Relaxed structures from a DFT study of Cl on O's site in amorphous Ga-Zn oxide (Ga:Zn = 1:5)

They can include metastable forms and reference structures, such as a clean host or a free molecule. Learned potentials proposed many of the starting structures, and made any amorphous part.

A periodic cell (ClGa12O77Zn60, charge +1), relaxed in r2SCAN:
150
Lattice="12.4633 0 0 0 12.4633 0 0 0 12.4633" pbc="T T T"
O 7.254 3.263 0.062
O 2.07 4.249 0.062
Cl 3.939 9.725 0.248
O 7.339 6.791 0.423
O 6.469 0.068 0.609
O 2.995 12.312 0.92
Zn 0.447 4.917 0.952
O 3.294 6.553 1.048
O 0.141 9.11 1.045
O 4.591 2.505 1.145
Zn 2.664 2.648 1.102
Zn 11.856 7.289 1.115
O 11.787 3.409 1.182
O 9.952 7.913 1.228
Zn 7.467 8.721 1.217
Zn 7.467 1.638 1.275
Zn 10.702 9.832 1.253
Zn 9.888 3.835 1.422
Zn 4.809 12.152 1.463
Zn 10.284 0.414 1.596
Ga 4.103 8.05 1.673
O 9.265 2.015 2.014
Zn 6.689 6.028 2.045
Zn 1.61 0.251 2.148
O 12.16 0.605 2.069
O 5.772 7.949 2.336
Zn 1.421 9.435 2.362
O 0.406 6.267 2.469
O 10.379 11.108 2.654
O 1.884 2.132 2.8
Zn 12.402 2.448 2.773
O 9.982 5.178 2.836
Zn 2.321 6.187 2.793
Zn 5.33 3.105 2.871
O 2.817 8.303 2.955
O 7.899 9.289 2.992
O 6.893 1.823 3.142
Zn 9.524 7.063 3.053
O 5.961 4.843 3.271
O 1.313 11.063 3.299
O 4.729 11.583 3.325
Zn 11.986 11.843 3.614
O 7.788 6.679 3.896
Zn 9.47 9.855 3.879
Zn 5.612 0.741 4.031
Zn 8.704 2.09 3.956
Ga 6.726 8.178 3.994
O 2.967 4.992 4.117
O 11.157 2.75 4.167
Zn 12.262 6.931 4.3
O 10.708 8.123 4.255
Zn 2.971 11.32 4.26
Ga 10.484 4.437 4.448
Zn 2.692 2.229 4.565
O 4.615 2.394 4.606
Zn 7.369 4.998 4.813
Zn 4.695 5.329 4.824
Zn 3.205 8.081 4.88
Zn 5.482 10.597 5.032
O 8.848 3.818 5.171
O 1.537 7.13 5.202
O 5.052 7.312 5.16
O 11.937 0.209 5.388
O 2.564 0.348 5.436
O 3.667 9.885 5.426
Zn 1.569 4.992 5.485
O 11.685 5.379 5.506
O 6.792 9.222 5.59
O 8.898 1.015 5.657
Zn 12.045 2.242 5.804
O 1.382 3.05 5.793
O 9.706 10.321 5.75
Zn 10.18 12.13 5.817
O 5.81 12.356 5.758
O 5.977 4.615 6.169
Zn 10.624 8.529 6.191
Zn 5.538 2.771 6.387
Zn 0.991 12.314 6.506
Zn 4.102 0.368 6.623
Ga 5.873 7.96 6.717
Zn 7.406 0.314 6.755
Zn 9.066 2.709 6.85
Zn 8.297 9.778 7.042
Zn 1.247 7.266 7.107
O 10.986 3.019 7.334
Zn 3.175 9.899 7.314
O 12.058 8.222 7.397
O 4.095 2.104 7.52
O 7.22 2.165 7.497
Zn 2.156 2.576 7.505
Zn 11.783 4.893 7.51
O 1.377 5.324 7.532
O 7.003 6.832 7.558
O 1.393 10.875 7.727
O 9.35 8.342 7.78
O 7.307 11.177 7.858
O 4.072 11.529 8.039
O 0.974 1.146 8.064
Zn 6.095 5.213 8.089
O 5.161 9.014 8.05
O 2.443 8.323 8.241
O 4.294 5.853 8.297
Zn 0.688 9.38 8.602
Ga 5.66 10.784 8.559
Zn 11.809 1.947 8.832
Ga 2.72 5.156 8.817
Zn 8.194 7.127 8.959
Zn 10.838 7.735 8.983
Zn 2.129 12.136 8.966
O 11.467 5.84 9.196
Zn 4.015 7.64 9.162
O 2.566 3.403 9.348
O 10.758 0.401 9.41
Zn 7.085 1.856 9.392
Zn 4.032 1.983 9.47
O 7.328 5.246 9.916
O 8.859 2.736 9.961
O 12.396 8.537 10.142
O 3.143 0.498 10.293
O 7.884 0.256 10.436
O 2.371 6.148 10.399
Zn 0.524 6.714 10.423
O 5.689 10.88 10.394
Ga 9.493 1.105 10.539
O 5.584 2.309 10.465
O 12.019 3.061 10.498
O 9.24 7.633 10.495
Zn 11.126 4.76 10.798
O 5.059 7.547 10.76
Zn 1.473 3.182 10.892
Zn 11.531 11.917 10.899
Ga 8.167 4.017 11.069
O 0.919 11.377 11.105
Zn 5.826 9.14 11.153
Zn 9.228 9.376 11.207
Zn 6.238 6.161 11.291
Ga 6.907 11.675 11.536
O 4.875 4.834 11.744
Zn 0.208 9.639 11.659
Ga 2.194 0.105 11.767
O 10.68 10.369 11.813
O 9.573 4.764 12.04
Ga 3.237 5.587 11.966
O 12.106 6.099 12.048
O 7.504 9.854 12.05
O 10.462 0.795 12.106
Ga 5.451 3.121 12.099
O 1.388 1.707 12.223
Zn 11.922 2.055 12.285
Zn 9.237 6.689 12.258

A periodic cell (ClGa12O77Zn60, charge +1), relaxed in HSE06:
150
Lattice="12.4633 0 0 0 12.4633 0 0 0 12.4633" pbc="T T T"
O 7.248 3.269 0.062
O 2.066 4.25 0.065
Cl 3.922 9.705 0.249
O 7.339 6.801 0.43
O 6.461 0.06 0.607
Zn 0.434 4.914 0.945
O 2.992 12.29 0.902
O 0.159 9.109 1.029
O 4.593 2.53 1.138
Zn 2.668 2.655 1.103
O 3.301 6.546 1.052
Zn 11.87 7.294 1.107
O 11.783 3.404 1.183
O 9.965 7.909 1.229
Zn 7.467 8.726 1.22
Zn 10.72 9.823 1.246
Zn 7.452 1.64 1.277
Zn 9.888 3.827 1.432
Zn 4.803 12.119 1.459
Zn 10.29 0.412 1.595
Ga 4.106 8.037 1.677
O 9.256 2 2.018
Zn 1.613 0.257 2.13
O 12.162 0.603 2.068
Zn 6.698 6.042 2.061
O 5.771 7.961 2.342
Zn 1.44 9.449 2.341
O 0.403 6.262 2.464
O 10.395 11.097 2.651
O 1.89 2.125 2.795
Zn 12.405 2.442 2.767
O 9.974 5.17 2.847
Zn 2.315 6.192 2.795
Zn 5.331 3.105 2.876
O 2.818 8.3 2.947
O 7.91 9.284 2.993
O 6.881 1.813 3.14
Zn 9.532 7.06 3.055
O 5.971 4.84 3.272
O 1.328 11.07 3.283
O 4.731 11.579 3.325
Zn 12.002 11.839 3.608
O 7.786 6.68 3.891
Zn 9.484 9.854 3.879
Zn 5.602 0.737 4.04
Zn 8.685 2.075 3.957
Ga 6.739 8.181 3.99
O 2.974 5.007 4.121
O 11.178 2.759 4.17
Zn 12.26 6.915 4.303
O 10.71 8.118 4.26
Zn 2.973 11.314 4.266
Ga 10.481 4.427 4.45
Zn 2.689 2.214 4.566
O 4.612 2.388 4.605
Zn 7.372 4.995 4.812
Zn 4.708 5.339 4.813
Zn 3.208 8.082 4.872
Zn 5.476 10.598 5.04
O 8.846 3.806 5.161
O 1.537 7.129 5.197
O 5.055 7.318 5.159
O 11.938 0.202 5.386
O 2.568 0.34 5.442
O 3.664 9.882 5.431
Zn 1.591 4.99 5.496
O 11.663 5.38 5.509
O 6.79 9.221 5.579
O 8.896 1 5.66
Zn 12.052 2.248 5.807
O 1.392 3.05 5.798
O 9.706 10.322 5.754
Zn 10.19 12.128 5.833
O 5.807 12.354 5.763
O 5.978 4.61 6.168
Zn 10.619 8.528 6.196
Zn 5.532 2.77 6.388
Zn 0.99 12.311 6.505
Zn 4.102 0.363 6.634
Ga 5.878 7.966 6.707
Zn 7.4 0.311 6.762
Zn 9.061 2.7 6.838
Zn 8.304 9.778 7.046
Zn 1.248 7.264 7.098
O 10.982 3.018 7.334
Zn 3.171 9.907 7.32
O 12.058 8.217 7.393
O 4.094 2.1 7.522
O 7.221 2.156 7.505
Zn 2.157 2.569 7.511
Zn 11.776 4.897 7.506
O 1.379 5.325 7.536
O 6.998 6.842 7.556
O 1.39 10.877 7.729
O 9.348 8.335 7.785
O 7.304 11.169 7.863
O 5.167 9.015 8.039
O 4.076 11.523 8.046
O 0.963 1.149 8.059
Zn 6.081 5.232 8.074
O 2.445 8.321 8.232
O 4.282 5.848 8.306
Zn 0.693 9.367 8.585
Ga 5.659 10.778 8.559
Zn 11.796 1.945 8.832
Ga 2.711 5.16 8.826
Zn 8.202 7.107 8.958
Zn 10.844 7.738 8.985
Zn 2.105 12.144 8.97
Zn 4.024 7.641 9.149
O 11.461 5.84 9.197
O 2.562 3.409 9.349
O 10.742 0.402 9.411
Zn 7.09 1.865 9.405
Zn 4.031 1.99 9.473
O 7.338 5.26 9.933
O 8.855 2.739 9.984
O 12.403 8.542 10.138
O 3.135 0.506 10.286
O 7.887 0.26 10.448
O 2.363 6.139 10.408
Zn 0.518 6.718 10.425
O 5.691 10.889 10.392
Ga 9.491 1.109 10.547
O 5.583 2.335 10.462
O 12.02 3.059 10.501
O 9.241 7.644 10.498
O 5.069 7.564 10.748
Zn 11.122 4.759 10.798
Zn 1.471 3.183 10.894
Zn 11.516 11.913 10.896
Ga 8.167 4.027 11.079
O 0.915 11.394 11.09
Zn 5.816 9.158 11.16
Zn 9.218 9.387 11.202
Zn 6.229 6.172 11.297
Ga 6.904 11.68 11.535
Zn 0.216 9.653 11.646
O 4.868 4.845 11.745
Ga 2.197 0.109 11.757
O 10.682 10.365 11.809
O 9.571 4.767 12.045
Ga 3.229 5.584 11.971
O 12.104 6.096 12.046
O 10.467 0.796 12.102
Ga 5.451 3.139 12.096
O 7.501 9.864 12.052
O 1.397 1.705 12.226
Zn 11.929 2.056 12.284
Zn 9.233 6.694 12.255

A periodic cell (ClGa12O77Zn60, charge -1), relaxed in r2SCAN:
150
Lattice="12.4633 0 0 0 12.4633 0 0 0 12.4633" pbc="T T T"
O 7.304 3.206 0.106
O 2.28 4.485 0.081
O 7.342 7.004 0.427
O 6.389 12.443 0.646
O 2.954 11.951 0.842
Zn 0.553 5.01 0.921
O 0.185 9.241 0.925
O 3.312 6.972 1.039
Zn 11.92 7.415 1.038
Zn 7.694 8.822 1.097
Zn 10.741 9.932 1.119
O 4.622 2.559 1.171
Zn 2.733 2.909 1.212
O 11.905 3.467 1.178
O 9.993 7.956 1.204
Zn 7.418 1.55 1.285
Zn 9.964 3.803 1.438
Zn 4.79 11.724 1.427
Zn 10.281 0.446 1.557
Zn 6.119 6.016 1.643
Ga 4.292 8.519 1.632
O 12.192 0.659 1.955
O 9.252 2.009 2.041
Zn 1.685 0.277 2.058
Zn 1.477 9.569 2.216
O 0.47 6.389 2.383
O 10.41 11.141 2.598
Zn 2.425 6.443 2.692
O 5.585 7.674 2.698
O 1.948 2.091 2.799
Zn 0.009 2.472 2.764
O 10.018 5.142 2.845
Zn 5.39 3.068 2.913
O 7.907 9.328 2.928
Zn 9.551 7.017 3
O 2.934 8.644 2.953
O 6.059 4.841 3.14
O 6.888 1.719 3.164
O 1.315 11.158 3.275
O 4.703 11.468 3.356
Zn 12.004 11.92 3.547
Zn 9.546 9.824 3.791
O 2.976 5.018 3.87
Ga 6.891 8.139 3.917
Zn 5.584 0.625 4.01
Zn 8.665 2.018 3.978
O 11.243 2.743 4.173
O 8.022 6.756 4.206
Zn 12.257 6.895 4.201
O 10.748 8.147 4.169
Zn 2.932 11.242 4.311
Ga 10.475 4.392 4.46
Zn 2.703 2.086 4.596
O 4.609 2.289 4.561
Zn 4.71 5.361 4.593
Zn 7.426 4.991 4.65
Zn 3.214 8.115 4.852
O 8.837 3.73 5.133
O 1.546 7.072 5.052
Zn 5.447 10.54 5.092
Zn 1.697 4.968 5.348
O 11.93 0.182 5.376
O 2.613 0.281 5.539
O 11.62 5.416 5.485
O 4.718 7.091 5.537
O 3.639 9.886 5.542
O 6.696 9.102 5.558
O 8.869 0.941 5.708
O 9.647 10.264 5.704
Zn 12.065 2.228 5.842
O 1.425 3.044 5.755
Zn 10.173 12.063 5.793
O 5.824 12.313 5.787
O 5.957 4.453 5.912
Zn 10.567 8.413 6.109
Zn 5.543 2.625 6.324
Zn 0.979 12.271 6.513
Zn 4.137 0.244 6.788
Ga 5.824 7.89 6.753
Zn 7.389 0.203 6.876
Zn 9.035 2.651 6.85
Zn 1.249 7.243 6.947
Zn 8.266 9.669 7.006
O 10.959 3.047 7.316
O 12.049 8.179 7.291
Zn 11.79 4.936 7.448
O 1.407 5.311 7.42
O 4.089 2.071 7.529
O 7.184 2.094 7.531
Zn 2.142 2.541 7.498
O 6.981 6.706 7.525
Zn 3.21 9.927 7.45
Zn 5.783 5.232 7.615
O 9.319 8.202 7.693
O 1.406 10.9 7.792
O 0.852 1.179 8.024
O 7.327 11.03 7.955
O 2.435 8.248 8.1
O 5.223 8.855 8.204
O 4.244 11.416 8.179
Zn 0.699 9.304 8.502
O 4.298 5.773 8.555
Ga 2.627 5.162 8.812
Ga 5.737 10.573 8.801
Zn 11.75 2.047 8.88
Zn 8.193 6.972 8.948
Zn 10.829 7.706 8.92
Zn 1.815 12.209 9.141
O 11.492 5.817 9.168
Zn 3.929 7.647 9.239
O 2.466 3.403 9.322
O 10.579 0.536 9.353
Zn 6.956 2.021 9.456
Zn 4.004 2.076 9.497
O 8.769 2.836 9.977
O 12.31 8.588 10.059
O 3.163 0.549 10.235
O 7.482 5.442 10.159
O 2.316 6.14 10.39
Zn 0.53 6.831 10.427
O 9.302 7.655 10.442
O 7.697 0.373 10.51
O 5.485 2.749 10.455
Ga 9.342 1.185 10.552
O 12.1 3.09 10.562
O 5.806 10.515 10.654
Zn 11.177 4.795 10.821
Zn 11.395 12.061 10.822
Cl 2.694 9.625 10.892
Zn 1.558 3.366 11.016
O 4.693 7.449 11.03
O 0.808 11.779 10.967
Zn 9.398 9.4 11.086
Ga 8.202 4.092 11.186
Zn 6.282 6.437 11.24
Zn 0.369 9.825 11.498
Ga 7.009 11.542 11.633
O 10.853 10.429 11.69
Ga 2.28 0.201 11.764
Zn 4.822 9.287 11.839
Ga 3.453 6.01 11.955
O 12.133 6.15 12.026
O 10.407 0.93 12.081
O 9.646 4.796 12.12
Ga 5.485 3.312 12.204
Zn 9.228 6.734 12.226
O 1.572 1.83 12.329
Zn 12.035 2.033 12.324
O 5.129 5.14 12.349
O 8.093 10.171 12.253

A periodic cell (ClGa12O77Zn60, charge -1), relaxed in HSE06:
150
Lattice="12.4633 0 0 0 12.4633 0 0 0 12.4633" pbc="T T T"
O 7.3 3.208 0.096
O 2.279 4.48 0.077
O 7.336 7.004 0.429
O 6.382 12.437 0.641
O 2.952 11.96 0.83
Zn 0.552 5.005 0.913
O 0.195 9.229 0.928
O 3.337 6.956 1.04
Zn 11.929 7.404 1.039
Zn 7.639 8.831 1.109
Zn 10.746 9.903 1.129
O 4.63 2.574 1.164
Zn 2.74 2.895 1.195
O 11.899 3.466 1.175
O 10.008 7.941 1.21
Zn 7.407 1.552 1.283
Zn 9.962 3.804 1.444
Zn 4.785 11.705 1.423
Zn 10.292 0.445 1.561
Zn 6.108 6.02 1.648
Ga 4.29 8.512 1.633
Zn 1.683 0.283 2.049
O 12.194 0.658 1.967
O 9.249 1.998 2.041
Zn 1.487 9.575 2.216
O 0.474 6.376 2.384
O 10.424 11.132 2.599
Zn 2.425 6.444 2.693
O 5.611 7.699 2.682
O 1.952 2.095 2.79
Zn 0.011 2.472 2.756
Zn 5.394 3.073 2.913
O 10.011 5.14 2.854
O 2.93 8.617 2.946
O 7.923 9.314 2.936
Zn 9.549 7.018 3.013
O 6.059 4.847 3.147
O 6.882 1.719 3.159
O 1.33 11.16 3.267
O 4.708 11.47 3.353
Zn 12.017 11.911 3.547
Zn 9.557 9.825 3.798
O 2.984 5.034 3.886
Ga 6.899 8.14 3.925
Zn 5.58 0.629 4.014
Zn 8.654 2.012 3.975
O 11.262 2.759 4.176
O 8.019 6.757 4.218
Zn 12.26 6.886 4.205
O 10.754 8.144 4.176
Zn 2.942 11.249 4.311
Ga 10.473 4.389 4.461
Zn 2.703 2.089 4.59
O 4.611 2.292 4.559
Zn 4.72 5.369 4.604
Zn 7.425 4.992 4.659
Zn 3.213 8.119 4.858
O 8.837 3.724 5.125
O 1.545 7.077 5.061
Zn 5.445 10.543 5.097
O 11.932 0.179 5.374
Zn 1.71 4.973 5.36
O 2.614 0.284 5.536
O 11.601 5.421 5.489
O 4.743 7.112 5.517
O 3.637 9.891 5.54
O 6.7 9.109 5.556
O 8.871 0.935 5.708
O 9.657 10.27 5.71
Zn 12.073 2.237 5.843
O 1.436 3.047 5.759
Zn 10.182 12.068 5.812
O 5.825 12.317 5.785
O 5.957 4.457 5.929
Zn 10.572 8.421 6.117
Zn 5.536 2.631 6.325
Zn 0.983 12.275 6.51
Ga 5.833 7.897 6.747
Zn 4.138 0.245 6.786
Zn 9.03 2.648 6.838
Zn 7.384 0.208 6.875
Zn 1.244 7.24 6.953
Zn 8.277 9.676 7.009
O 10.955 3.047 7.316
O 12.052 8.185 7.295
Zn 11.781 4.939 7.448
O 1.402 5.312 7.428
O 4.089 2.066 7.529
O 7.185 2.092 7.539
Zn 2.145 2.535 7.501
O 6.985 6.72 7.527
Zn 3.204 9.939 7.45
Zn 5.806 5.242 7.636
O 9.324 8.208 7.702
O 1.4 10.906 7.791
O 0.84 1.186 8.017
O 7.333 11.033 7.957
O 2.438 8.254 8.092
O 5.236 8.856 8.197
O 4.26 11.412 8.166
O 4.283 5.777 8.52
Zn 0.709 9.3 8.498
Ga 2.626 5.163 8.812
Ga 5.743 10.571 8.791
Zn 11.733 2.043 8.879
Zn 8.204 6.971 8.948
Zn 10.836 7.716 8.927
Zn 1.769 12.218 9.147
O 11.483 5.823 9.168
Zn 3.939 7.644 9.22
O 2.472 3.409 9.319
O 10.573 0.529 9.364
Zn 6.968 2.013 9.466
Zn 3.999 2.068 9.497
O 8.772 2.832 9.995
O 12.319 8.592 10.059
O 3.141 0.546 10.223
O 7.475 5.439 10.159
O 2.315 6.129 10.39
Zn 0.527 6.828 10.425
O 9.299 7.661 10.449
O 7.709 0.369 10.522
O 5.483 2.733 10.455
Ga 9.346 1.185 10.562
O 12.1 3.094 10.558
O 5.805 10.524 10.639
Zn 11.173 4.799 10.822
Zn 11.376 12.042 10.836
Cl 2.688 9.64 10.876
Zn 1.557 3.365 11.009
O 4.686 7.442 11.019
O 0.795 11.776 10.971
Zn 9.37 9.405 11.097
Ga 8.2 4.097 11.186
Zn 6.279 6.434 11.254
Zn 0.359 9.819 11.505
Ga 6.997 11.544 11.63
O 10.838 10.415 11.702
Ga 2.275 0.193 11.754
Zn 4.809 9.285 11.805
Ga 3.453 6.007 11.95
O 12.139 6.145 12.023
O 10.415 0.926 12.081
O 9.637 4.8 12.118
Ga 5.487 3.313 12.194
Zn 9.221 6.74 12.234
O 1.571 1.823 12.318
Zn 12.035 2.043 12.315
O 5.124 5.133 12.335
O 8.057 10.161 12.253

A periodic cell (Ga12O78Zn60), relaxed in r2SCAN:
150
Lattice="12.4633 0 0 0 12.4633 0 0 0 12.4633" pbc="T T T"
O 7.28 3.259 0.132
O 2.183 4.372 0.128
O 7.268 7.047 0.475
O 6.411 0.015 0.625
O 2.971 11.808 0.838
O 5.185 9.579 0.9
Zn 0.487 4.937 0.987
O 3.262 6.929 1
O 0.204 9.163 0.956
Zn 11.926 7.335 1.06
Zn 7.252 9.029 1.111
O 4.624 2.572 1.155
Zn 2.732 2.794 1.198
O 11.87 3.393 1.206
O 10.043 7.91 1.236
Zn 10.724 9.836 1.188
Zn 7.419 1.568 1.282
Zn 4.862 11.562 1.414
Zn 9.944 3.785 1.452
Zn 10.292 0.407 1.569
Ga 4.27 8.269 1.805
Zn 6.537 6.042 1.894
Zn 1.707 0.196 2.042
O 12.209 0.592 1.964
O 9.26 1.979 2.028
Zn 1.463 9.53 2.266
O 0.443 6.328 2.447
O 10.407 11.104 2.616
Zn 2.375 6.37 2.709
O 1.954 2.019 2.79
Zn 0.015 2.398 2.778
Zn 5.392 3.053 2.891
O 10.019 5.126 2.857
O 5.572 7.553 2.881
O 7.869 9.349 2.909
Zn 9.592 7.013 2.997
O 2.874 8.519 2.998
O 6.897 1.72 3.165
O 6.122 4.789 3.187
O 1.314 11.107 3.298
O 4.707 11.458 3.369
Zn 12.008 11.884 3.563
Zn 9.519 9.811 3.807
O 3.009 5.031 3.913
Zn 5.58 0.626 3.981
Zn 8.678 2.007 3.966
Ga 6.934 8.171 3.971
O 8.016 6.728 4.133
O 11.264 2.732 4.178
O 10.739 8.141 4.214
Zn 12.248 6.885 4.276
Zn 2.941 11.254 4.307
Ga 10.503 4.381 4.464
Zn 2.71 2.119 4.578
O 4.621 2.3 4.562
Zn 4.754 5.399 4.602
Zn 7.472 4.971 4.714
Zn 3.177 8.069 4.923
O 8.873 3.714 5.144
Zn 5.446 10.543 5.068
O 1.517 7.052 5.167
O 11.927 0.18 5.373
Zn 1.725 4.987 5.404
O 2.58 0.301 5.494
O 11.605 5.404 5.531
O 3.634 9.865 5.512
O 6.694 9.11 5.585
O 8.9 0.939 5.682
O 4.663 7.066 5.661
O 9.627 10.251 5.72
Zn 12.092 2.229 5.84
O 1.446 3.065 5.763
Zn 10.18 12.041 5.787
O 5.814 12.319 5.771
O 5.987 4.481 5.936
Zn 10.557 8.419 6.157
Zn 5.575 2.649 6.315
Zn 0.972 12.284 6.504
Zn 4.12 0.312 6.691
Zn 7.404 0.245 6.806
Zn 9.088 2.642 6.844
Ga 5.805 7.929 6.789
Zn 1.234 7.229 7.071
Zn 8.268 9.69 7.063
O 11.002 3.013 7.338
O 12.022 8.164 7.367
Zn 3.155 9.898 7.388
O 4.119 2.096 7.521
O 7.236 2.122 7.505
Zn 2.177 2.56 7.499
Zn 11.792 4.908 7.485
O 1.416 5.295 7.497
Zn 5.784 5.259 7.627
O 6.95 6.763 7.595
O 9.306 8.223 7.743
O 1.363 10.879 7.756
O 7.293 11.091 7.902
O 0.938 1.163 8.034
O 4.092 11.48 8.097
O 2.405 8.293 8.228
O 5.174 8.958 8.186
Zn 0.634 9.349 8.539
O 4.305 5.765 8.596
Ga 5.659 10.722 8.662
Zn 11.826 2.011 8.881
Ga 2.653 5.121 8.872
Zn 8.174 6.984 9.014
Zn 10.809 7.681 8.977
Zn 2.003 12.163 9.037
O 11.486 5.792 9.21
Zn 3.95 7.627 9.206
O 10.706 0.485 9.396
Zn 7.061 2.02 9.424
O 2.512 3.362 9.368
Zn 4.05 2.022 9.486
O 8.856 2.853 10.025
O 12.388 8.546 10.114
O 7.472 5.462 10.209
O 3.176 0.518 10.263
O 7.813 0.39 10.442
O 5.558 2.594 10.447
O 2.326 6.13 10.428
Zn 0.504 6.734 10.421
O 9.325 7.657 10.483
O 5.619 10.893 10.499
Ga 9.458 1.188 10.553
O 12.093 3.054 10.584
Zn 11.152 4.752 10.867
Zn 11.52 11.989 10.853
Zn 1.546 3.243 11.016
O 4.734 7.61 10.965
O 0.946 11.474 10.965
Zn 9.308 9.418 11.126
Ga 8.208 4.104 11.21
Zn 6.188 6.388 11.283
Zn 5.253 9.314 11.438
Ga 6.96 11.682 11.541
Zn 0.245 9.722 11.573
Ga 2.301 0.076 11.768
O 10.772 10.416 11.762
Ga 3.31 5.819 12.009
O 7.752 10.051 12.004
O 10.473 0.845 12.09
O 4.975 5.044 12.056
O 12.162 6.086 12.055
Ga 5.474 3.267 12.15
O 9.627 4.831 12.168
O 1.556 1.696 12.32
Zn 9.167 6.779 12.281
Zn 12.04 1.985 12.353
